Relaxed surfaces of AuIrTe4 (P2/m)

Miller indices refer to the conventional cell with roughly a = 5.4 Å, b = 4.0 Å, c = 7.5 Å, beta = 91.1°. A slab's termination, or an adsorbate's site, needn't be the most stable one. Unless it was free, the lattice is the bulk crystal's, which may come from another functional.

A (100) slab (3 Au, 3 Ir and 12 Te atoms), relaxed in r2SCAN:
18
Lattice="4.0346 0 0 0 7.5897 0 0 0 28.1764" pbc="T T F"
Te 0 3.429 7.076
Te 2.017 6.265 7.389
Au 0 0.165 8.447
Ir 2.017 3.968 8.77
Te 2.017 1.509 9.642
Te 0 4.77 10.288
Te 0 3.01 12.555
Te 2.017 6.289 12.925
Au 0 0.089 14.088
Ir 2.017 3.884 14.088
Te 2.017 1.479 15.251
Te 0 4.758 15.621
Te 0 2.998 17.889
Te 2.017 6.259 18.535
Ir 2.017 3.8 19.406
Au 0 0.013 19.729
Te 2.017 1.503 20.787
Te 0 4.339 21.1
